Relaxed surfaces of Nb2GeBe (Amm2)

Miller indices refer to the conventional cell with roughly a = 3.5 Å, b = 3.5 Å, c = 9.5 Å. A slab's termination, or an adsorbate's site, needn't be the most stable one. Unless it was free, the lattice is the bulk crystal's, which may come from another functional.

A (111) slab (7 Be, 7 Ge and 14 Nb atoms), relaxed in r2SCAN with the first 12 atoms held:
28
Lattice="4.9793 0 0 1.2311 4.9196 0 0 0 30.0861" pbc="T T F"
Ge 2.517 4.582 12.207
Nb 3.776 0.497 12.425
Nb 1.286 2.264 12.887
Be 3.776 2.932 13.062
Ge 5.034 3.952 14.616
Nb 2.545 4.787 14.834
Nb 3.803 1.635 15.296
Be 1.314 2.302 15.471
Ge 2.572 3.323 17.024
Nb 5.062 4.157 17.242
Nb 1.341 1.005 17.704
Be 3.831 1.672 17.879
Ge 1.184 0.998 7.222
Nb 3.719 1.784 7.747
Be 3.728 4.257 8.125
Nb 1.28 3.5 8.18
Ge 3.732 0.259 9.803
Nb 1.243 1.114 9.988
Nb 3.733 2.883 10.444
Be 1.241 3.553 10.69
Ge 5.087 2.696 19.403
Nb 2.601 3.527 19.697
Nb 3.885 0.379 20.119
Be 1.437 1.124 20.278
Nb 5.102 2.855 21.947
Ge 2.6 2.052 22.23
Nb 2.605 4.644 22.299
Be 3.993 0.351 22.641

A (013) slab (7 Be, 7 Ge and 14 Nb atoms), relaxed in r2SCAN with the first 12 atoms held:
28
Lattice="3.5403 0 0 0 7.0879 0 0 0 29.91" pbc="T T F"
Be 1.77 5.286 12.092
Nb 1.77 1.001 12.578
Nb 0 3.525 12.757
Ge 0 6.212 13.115
Be 1.77 2.691 14.444
Nb 1.77 5.494 14.93
Nb 0 0.93 15.108
Ge 0 3.618 15.466
Be 1.77 0.096 16.795
Nb 1.77 2.899 17.281
Nb 0 5.424 17.459
Ge 0 1.023 17.818
Be 1.77 3.09 7.566
Nb 1.77 6.343 7.958
Nb 0 1.471 8.194
Ge 0 4.344 8.162
Be 1.77 0.768 9.875
Nb 1.77 3.602 10.164
Nb 0 6.083 10.361
Ge 0 1.746 10.79
Be 1.77 4.592 19.146
Nb 1.77 0.315 19.68
Nb 0 2.86 19.838
Ge 0 5.505 20.138
Be 1.77 2.093 21.495
Nb 1.77 4.742 21.864
Nb 0 0.272 21.988
Ge 0 2.843 22.719

A (001) slab (3 Be, 3 Ge and 6 Nb atoms), relaxed in r2SCAN with the first 4 atoms held:
12
Lattice="3.5014 0 0 0 3.5403 0 0 0 27.6783" pbc="T T F"
Ge 1.751 0 12.15
Nb 0 1.77 13.012
Nb 1.751 0 14.839
Be 0 1.77 15.529
Ge 0 0 7.338
Nb 1.751 1.77 8.256
Nb 0 0 10.064
Be 1.751 1.77 10.749
Ge 0 0 16.911
Nb 1.751 1.77 17.809
Nb 0 0 19.561
Be 1.751 1.77 20.325

A (104) slab (7 Be, 7 Ge and 14 Nb atoms), relaxed in r2SCAN with the first 12 atoms held:
28
Lattice="3.5014 0 0 -1.7507 8.5316 0 0 0 27.1589" pbc="T T F"
Nb 1.751 0.355 11.34
Be 0 4.544 11.454
Ge 0 2.305 11.612
Nb 1.751 6.398 11.869
Nb 1.751 3.293 13.315
Be 0 7.482 13.429
Ge 0 5.243 13.587
Nb 0 0.805 13.844
Nb 1.751 6.231 15.29
Be 1.751 1.889 15.404
Ge 0 8.181 15.562
Nb 0 3.743 15.819
Nb 0 2.859 7.502
Ge 1.751 4.823 7.473
Be 1.751 7.182 7.502
Nb 1.751 0.644 8.068
Nb 0 5.9 9.244
Be 0 1.579 9.565
Ge 1.751 7.861 9.634
Nb 1.751 3.43 9.872
Nb 0 0.662 17.273
Be 1.751 4.841 17.436
Ge 1.751 2.613 17.477
Nb 0 6.676 17.843
Nb 0 3.569 19.12
Be 1.751 7.811 19.336
Nb 1.751 1.102 19.598
Ge 1.751 5.54 19.662

A (102) slab (6 Be, 6 Ge and 12 Nb atoms), relaxed in r2SCAN with the first 11 atoms held:
24
Lattice="3.5014 0 0 -1.7507 5.9318 0 0 0 30.8153" pbc="T T F"
Be 1.751 3.773 12.063
Nb 0 5.383 13.071
Nb 0 1.974 13.401
Ge 1.751 3.722 14.307
Be 1.751 5.886 14.903
Nb 1.751 1.564 15.912
Nb 0 4.087 16.242
Ge 1.751 5.835 17.148
Be 0 2.067 17.744
Nb 1.751 3.677 18.753
Nb 1.751 0.268 19.082
Nb 0 1.398 7.584
Nb 1.75 3.499 7.83
Ge 0 5.418 8.39
Be 1.751 1.576 9.311
Nb 0 3.284 10.208
Nb 1.75 5.803 10.491
Ge 1.751 1.591 11.487
Ge 0 2.023 19.987
Be 0 4.184 20.618
Nb 1.751 5.765 21.533
Nb 1.751 2.498 21.856
Ge 0 4.163 22.944
Be 1.751 0.432 23.22

A (113) slab (7 Be, 7 Ge and 14 Nb atoms), relaxed in r2SCAN with the first 10 atoms held:
28
Lattice="4.9793 0 0 -1.2861 6.0496 0 0 0 27.3626" pbc="T T F"
Ge 0 4.239 11.606
Be 1.259 2.384 11.733
Nb 2.49 4.917 12.138
Nb 1.286 0.305 13.266
Ge 2.517 2.702 13.565
Be 3.776 0.848 13.692
Nb 0.027 3.38 14.097
Nb 2.517 4.818 15.224
Ge 0.055 1.165 15.523
Be 0.027 5.361 15.65
Ge 1.159 1.299 7.514
Nb 3.786 4.826 7.616
Be 1.204 5.563 7.825
Nb 3.702 1.991 8.333
Nb 1.177 3.391 9.286
Ge 2.425 5.797 9.645
Be 3.667 3.929 9.856
Nb 1.219 0.378 10.161
Nb 3.752 1.85 11.295
Nb 2.539 1.857 16.074
Nb 0.089 3.307 17.192
Ge 1.306 5.679 17.445
Be 2.615 3.87 17.62
Nb 0.105 0.266 18.039
Nb 2.521 1.785 18.95
Be 0.151 2.294 19.542
Ge 3.759 4.056 19.709
Nb 1.267 4.643 19.745

A (112) slab (10 Be, 10 Ge and 20 Nb atoms), relaxed in r2SCAN with the first 16 atoms held:
40
Lattice="4.9793 0 0 -0.055 10.7426 0 0 0 25.1702" pbc="T T F"
Ge 3.693 10.722 10.699
Nb 2.462 8.311 10.842
Nb 1.259 0.744 11.099
Be -0.027 8.922 11.162
Ge 0 4.774 11.802
Nb 3.748 2.362 11.945
Nb 2.49 5.538 12.202
Be 1.259 2.974 12.265
Ge 1.231 9.568 12.905
Nb 0 7.157 13.048
Nb 3.721 10.332 13.305
Be 2.49 7.768 13.368
Ge 2.517 3.62 14.008
Nb 1.286 1.209 14.151
Nb 0.027 4.384 14.408
Be 3.776 1.82 14.471
Ge 4.891 7.156 7.234
Nb 3.788 4.634 7.787
Be 1.216 5.424 7.867
Nb 2.44 7.831 7.959
Ge 1.152 1.175 8.348
Nb -0.003 9.404 8.724
Be 2.439 10.152 8.876
Nb 3.699 1.97 8.995
Ge 2.434 5.916 9.639
Nb 1.184 3.531 9.677
Nb 4.921 6.69 9.977
Be 3.67 4.136 10.145
Ge 3.76 8.4 15.07
Nb 2.563 6.008 15.271
Be 0.128 6.683 15.525
Nb 1.266 9.15 15.543
Nb 3.794 0.016 16.192
Nb 2.513 3.212 16.518
Be 1.433 0.679 16.618
Ge -0.007 2.381 16.583
Nb -0.011 4.932 17.208
Nb 3.775 7.761 17.506
Ge 1.286 7.233 17.585
Be 2.584 5.403 17.731

A (122) slab (7 Be, 7 Ge and 14 Nb atoms), relaxed in r2SCAN with the first 10 atoms held:
28
Lattice="5.0713 0 0 -1.2088 7.806 0 0 0 25.0397" pbc="T T F"
Ge -0.015 3.994 10.846
Be 3.761 2.188 11.159
Nb 2.509 4.385 11.688
Nb 0.19 6.417 11.861
Ge -0.015 0.783 12.336
Be 2.552 6.783 12.649
Nb 2.509 1.174 13.178
Nb 0.19 3.206 13.352
Ge 3.848 5.378 13.827
Be 2.552 3.571 14.14
Nb 2.803 0.555 7.688
Ge 1.272 2.762 7.678
Be 0.101 0.965 8.275
Nb 3.724 2.902 8.782
Nb 1.447 4.984 9.018
Ge -0.022 7.14 9.244
Be 3.792 5.37 9.589
Nb 2.529 7.634 10.161
Nb 1.398 1.818 10.353
Nb 1.292 5.768 14.663
Nb -1.084 7.804 14.89
Be 2.557 0.314 15.549
Ge 3.792 2.173 15.627
Nb 1.242 2.596 15.952
Nb 4.007 4.692 16.262
Be 1.322 4.84 17.017
Ge 2.498 6.767 17.102
Nb -0.038 7.097 17.315

A (126) slab (10 Be, 10 Ge and 20 Nb atoms), relaxed in r2SCAN with the first 16 atoms held:
40
Lattice="7.0879 0 0 -2.5946 7.4608 0 0 0 25.2826" pbc="T T F"
Be -1.802 5.235 10.737
Nb 3.525 7.124 10.81
Ge -0.876 7.237 11.15
Nb 1.001 5.388 11.198
Be 5.286 1.875 11.853
Nb 3.525 3.764 11.925
Nb 1.001 2.028 12.314
Ge -0.876 3.877 12.266
Nb 3.525 0.404 13.041
Be 2.691 5.976 12.969
Ge 6.212 0.517 13.381
Nb -1.594 6.129 13.43
Be 2.691 2.616 14.084
Nb 0.93 4.505 14.157
Nb 5.494 2.769 14.545
Ge 3.618 4.618 14.497
Be 3.295 0.488 7.552
Ge 4.322 2.45 7.63
Nb 1.524 2.128 7.664
Nb 6.324 0.55 8.034
Be 0.749 4.477 8.561
Ge 1.752 6.429 8.747
Nb -1.061 6.463 8.676
Nb 3.649 4.618 8.987
Nb -0.985 3.001 9.652
Be 0.782 1.178 9.776
Ge 1.755 3.155 10.049
Nb 3.572 1.236 10.063
Be 0.146 6.677 15.2
Nb 0.982 1.168 15.286
Ge 3.624 1.234 15.534
Nb 2.883 6.852 15.702
Be 0.143 3.358 16.304
Nb -1.629 5.329 16.291
Nb 2.83 3.427 16.64
Ge 1.012 5.347 16.968
Nb 5.407 1.914 17.269
Be -2.435 7.457 17.368
Nb 2.674 0.214 17.644
Ge 0.873 2.064 18.035

A (124) slab (8 Be, 8 Ge and 16 Nb atoms), relaxed in r2SCAN with the first 16 atoms held:
32
Lattice="6.1848 0 0 3.062 7.2815 0 0 0 24.3015" pbc="T T F"
Nb 6.213 5.994 10.01
Be 0.93 0.488 10.086
Ge 3.005 1.337 10.191
Nb 7.101 3.057 10.361
Nb 4.187 3.403 11.32
Be 8.15 5.179 11.396
Ge 4.041 6.028 11.501
Nb 5.075 0.467 11.671
Nb 2.16 0.813 12.63
Be 6.124 2.589 12.706
Ge 2.014 3.437 12.811
Nb 6.11 5.158 12.981
Nb 3.196 5.504 13.941
Be 7.159 7.28 14.016
Ge 6.173 0.847 14.121
Nb 4.084 2.567 14.291
Ge 7.135 6.575 7.407
Nb 7.237 3.858 7.638
Be 5.064 5.804 7.664
Nb 1.847 0.965 7.879
Nb 5.212 1.281 8.732
Be 2.99 3.05 8.768
Ge 4.985 3.91 8.772
Nb 2.898 5.665 9.059
Nb 7.358 2.94 15.257
Be 5.183 4.607 15.254
Nb 2.054 0.001 15.488
Ge 7.128 5.577 15.685
Nb 5.234 0.461 16.415
Be 3.142 2.008 16.54
Nb 3.177 4.711 16.613
Ge 5.164 3.035 16.934

A (014) slab (11 Be, 11 Ge and 22 Nb atoms), relaxed in r2SCAN with the first 16 atoms held:
44
Lattice="3.5403 0 0 0 16.9344 0 0 0 25.1479" pbc="T T F"
Ge 0 14.612 10.613
Nb 0 2.085 10.869
Nb 1.77 6.629 11.326
Be 1.77 10.94 11.44
Ge 0 4.697 11.597
Nb 0 9.104 11.853
Nb 1.77 13.649 12.311
Be 1.77 1.025 12.424
Ge 0 11.716 12.582
Nb 0 16.124 12.837
Nb 1.77 3.734 13.295
Be 1.77 8.044 13.408
Ge 0 1.801 13.566
Nb 0 6.209 13.822
Nb 1.77 10.753 14.279
Be 1.77 15.064 14.392
Nb 1.77 12.529 7.488
Ge 0 10.615 7.578
Be 1.77 16.418 7.655
Nb 0 14.711 8.019
Ge 0 0.639 8.433
Nb 1.77 2.637 8.481
Be 1.77 6.481 8.638
Nb 0 4.791 9.006
Nb 1.77 9.598 9.317
Ge 0 7.581 9.457
Be 1.77 13.785 9.574
Nb 0 11.99 9.908
Nb 1.77 16.561 10.291
Be 1.77 3.88 10.572
Ge 0 8.809 14.502
Nb 0 13.256 14.851
Nb 1.77 0.849 15.3
Be 1.77 5.199 15.485
Ge 0 15.845 15.53
Nb 0 3.346 15.694
Nb 1.77 7.83 16.105
Be 1.77 12.254 16.354
Nb 0 10.396 16.584
Ge 0 5.887 16.711
Nb 1.77 14.771 17.074
Be 1.77 2.557 17.275
Nb 0 0.721 17.456
Ge 0 12.809 17.696

A (211) slab (7 Be, 7 Ge and 14 Nb atoms), relaxed in r2SCAN with the first 10 atoms held:
28
Lattice="5.0713 0 0 -2.4175 7.4652 0 0 0 25.2089" pbc="T T F"
Be 2.552 4.951 10.919
Ge -0.015 1.637 11.145
Nb 2.509 2.455 11.585
Nb -1.019 7.079 12.065
Be 3.761 0.378 12.477
Ge -1.224 4.531 12.703
Nb 1.3 5.348 13.144
Nb 0.19 2.507 13.624
Be 2.552 3.272 14.036
Ge 2.639 7.424 14.262
Nb 0.25 5.964 7.631
Ge 0.058 3.358 7.837
Be 2.7 6.665 7.789
Nb 2.536 4.176 8.555
Nb 1.394 1.284 8.972
Be 3.83 2.028 9.195
Ge -1.235 6.225 9.646
Nb 1.294 7.002 10.024
Nb 0.192 4.172 10.489
Nb 2.505 0.791 14.699
Nb -1.05 5.394 15.223
Be 1.385 6.143 15.553
Ge 3.844 2.894 16.063
Nb 1.277 3.694 16.138
Nb 0.128 0.738 16.675
Be 2.456 1.535 17.159
Nb -0.017 6.606 17.49
Ge 2.48 5.689 17.556

A (133) slab (10 Be, 10 Ge and 20 Nb atoms), relaxed in r2SCAN with the first 16 atoms held:
40
Lattice="5.0713 0 0 -1.2088 11.1177 0 0 0 25.847" pbc="T T F"
Nb 2.509 7.588 11.132
Ge -0.015 3.932 11.291
Be 3.761 2.1 11.359
Nb 0.19 9.579 11.576
Nb 2.509 4.206 12.178
Ge -0.015 0.55 12.338
Be 2.552 9.836 12.406
Nb 0.19 6.197 12.622
Nb 2.509 0.824 13.225
Ge 3.848 8.285 13.384
Be 2.552 6.453 13.452
Nb 0.19 2.814 13.669
Nb 1.3 8.56 14.271
Ge 3.848 4.903 14.431
Be 2.552 3.071 14.499
Nb -1.019 10.55 14.715
Nb 2.766 1.036 7.668
Ge 1.236 3.168 7.971
Be 0.078 1.28 8.303
Nb 1.576 8.61 8.755
Ge -0.009 10.658 9.031
Nb 3.705 3.123 9.098
Be 3.867 8.927 9.469
Nb 1.439 5.16 9.616
Ge -0.037 7.237 10.147
Nb 2.514 10.992 10.063
Be 3.777 5.447 10.241
Nb 1.389 1.837 10.49
Nb 1.291 5.163 15.308
Be 1.357 10.787 15.455
Ge 3.817 1.481 15.761
Nb 4.026 7.166 15.795
Nb 1.263 1.87 16.161
Be 1.431 7.364 16.493
Nb 4.031 3.887 16.742
Ge 2.566 9.336 16.771
Nb 0.025 9.387 17.033
Be 1.354 3.945 17.524
Ge 2.546 5.832 17.88
Nb 0.009 6.125 18.108

A (115) slab (7 Be, 7 Ge and 14 Nb atoms), relaxed in r2SCAN with the first 12 atoms held:
28
Lattice="4.9793 0 0 1.1761 7.8351 0 0 0 24.7422" pbc="T T F"
Nb 1.231 3.004 10.415
Nb 2.435 7.752 10.476
Be 3.721 3.423 10.963
Ge 2.462 5.25 11.303
Nb 3.748 1.026 11.927
Nb 4.952 5.774 11.988
Be 1.259 1.446 12.475
Ge 4.979 3.273 12.815
Nb 2.462 6.884 13.439
Nb 2.49 3.796 13.5
Be 4.952 7.303 13.987
Ge 2.517 1.295 14.328
Nb 1.248 6.688 7.584
Nb 1.209 3.952 7.744
Be 3.674 7.313 7.948
Ge 1.21 1.319 8.073
Nb 3.728 1.961 8.949
Nb 3.681 4.949 8.935
Be 1.142 5.412 9.615
Ge 4.914 7.283 9.786
Nb 4.907 4.994 14.934
Nb 4.994 1.8 15.025
Be 2.461 5.344 15.45
Ge 1.234 7.123 16.003
Nb 2.548 3.003 16.287
Nb 3.735 7.52 16.326
Be 5.001 3.436 16.891
Ge 3.5 5.153 17.462

A (113) slab (14 Be, 14 Ge and 28 Nb atoms), relaxed in r2SCAN with the first 22 atoms held:
56
Lattice="7.0879 0 0 1.8987 8.4999 0 0 0 28.4904" pbc="T T F"
Nb 3.525 3.659 12.435
Nb 8.018 7.909 12.435
Ge 6.212 3.857 12.734
Ge 3.618 8.107 12.734
Be 5.286 1.817 12.861
Be 2.691 6.067 12.861
Nb 1.001 2.086 13.266
Nb 5.494 6.335 13.266
Nb 3.525 0.71 14.394
Nb 8.018 4.959 14.394
Ge 6.212 0.908 14.692
Ge 3.618 5.158 14.692
Be 2.691 3.117 14.82
Be 7.184 7.367 14.82
Nb 5.494 3.386 15.224
Nb 2.899 7.636 15.224
Nb 0.93 2.01 16.352
Nb 5.424 6.26 16.352
Ge 3.618 2.209 16.651
Ge 8.111 6.459 16.651
Be 2.691 0.168 16.778
Be 7.184 4.418 16.778
Nb 3.662 6.774 7.758
Ge 4.326 1.394 8.641
Ge 1.584 5.506 8.592
Nb 1.631 0.858 8.689
Nb 5.948 5.267 8.691
Be 5.458 7.803 8.947
Be 7.858 3.496 8.986
Nb 3.613 3.824 9.419
Nb 8.131 8.002 9.395
Nb 6.085 2.379 10.437
Nb 3.499 6.623 10.452
Ge 1.72 2.577 10.751
Ge 6.224 6.835 10.787
Be 0.763 0.543 10.966
Be 5.256 4.808 10.981
Nb 3.567 0.796 11.285
Nb 8.069 5.048 11.278
Nb 5.491 0.442 17.2
Nb 2.891 4.677 17.205
Nb 5.428 3.313 18.287
Nb 2.865 7.556 18.307
Ge 5.499 7.75 18.561
Be 7.228 1.428 18.747
Be 4.684 5.692 18.703
Ge 0.982 3.51 18.807
Nb 2.848 1.69 19.121
Nb 7.365 6.003 19.141
Nb 5.414 0.321 20.072
Nb 2.927 4.729 20.064
Be 4.501 2.745 20.528
Be 2.053 6.989 20.642
Ge 0.903 0.601 20.734
Ge 5.527 4.767 20.676
Nb 4.604 7.201 20.855

A (217) slab (10 Be, 10 Ge and 20 Nb atoms), relaxed in r2SCAN with the first 16 atoms held:
40
Lattice="7.8469 0 0 3.0899 7.2955 0 0 0 24.2168" pbc="T T F"
Nb 1.562 2.763 10.482
Be 7.048 3.812 10.49
Ge 6.25 5.909 10.505
Nb 3.889 7.07 10.643
Nb 6.285 1.565 11.512
Be 3.923 2.614 11.52
Ge 3.125 4.712 11.536
Nb 8.611 5.873 11.674
Nb 3.16 0.368 12.543
Be 0.799 1.417 12.551
Ge 7.847 3.515 12.566
Nb 5.486 4.676 12.704
Be 5.521 0.22 13.581
Ge 4.722 2.318 13.597
Nb 3.125 6.466 13.574
Nb 2.361 3.479 13.735
Ge 4.686 2.325 7.348
Be 5.407 0.153 7.452
Nb 3.063 6.126 7.602
Nb 2.298 3.488 7.732
Ge 1.488 1.002 8.237
Be 5.517 6.274 8.438
Nb 7.031 2.222 8.594
Nb 7.91 5.063 8.554
Nb 4.659 4.021 9.416
Ge 9.359 7.152 9.48
Nb 3.882 0.965 9.56
Be 2.296 5.044 9.592
Ge 1.582 1.089 14.547
Nb 7.859 5.298 14.592
Be 5.538 6.322 14.616
Nb 7.082 2.215 14.762
Nb 4.695 4.166 15.54
Nb 3.876 1.018 15.664
Be 2.43 5.169 15.67
Ge 9.346 7.198 15.853
Nb 1.726 2.894 16.401
Be 7.114 3.868 16.5
Nb 3.984 7.034 16.553
Ge 6.307 5.95 16.815
